Relaxed crystal structures

HfSb (P213), relaxed in PBEsol:
{"group": "P2_13", "cell": {"a": 5.562}, "sites": [["Hf", "4a", 0.1059, 0.1059, 0.1059], ["Sb", "4a", 0.4063, 0.4063, 0.4063]]}

PdIn (P213), relaxed in PBEsol:
{"group": "P2_13", "cell": {"a": 5.193}, "sites": [["Pd", "4a", 0.1036, 0.1036, 0.1036], ["In", "4a", 0.4072, 0.4072, 0.4072]]}

PdTl (P213), relaxed in r2SCAN:
{"group": "P2_13", "cell": {"a": 5.384}, "sites": [["Pd", "4a", 0.1084, 0.1084, 0.1084], ["Tl", "4a", 0.4093, 0.4093, 0.4093]]}

CuAl (P213), relaxed in PBEsol:
{"group": "P2_13", "cell": {"a": 4.736}, "sites": [["Cu", "4a", 0.1005, 0.1005, 0.1005], ["Al", "4a", 0.401, 0.401, 0.401]]}

AuZn (P31m), relaxed in r2SCAN:
{"group": "P31m", "cell": {"a": 7.676, "c": 5.521}, "sites": [["Au", "1a", 0, 0, 0], ["Au", "2b", "1/3", "2/3", 0.1467], ["Au", "3c", 0.3171, 0, 0.7221], ["Au", "3c", 0.6467, 0, 0.4391], ["Zn", "1a", 0, 0, 0.4956], ["Zn", "2b", "1/3", "2/3", 0.6504], ["Zn", "3c", 0.3126, 0, 0.2232], ["Zn", "3c", 0.6488, 0, 0.9386]]}
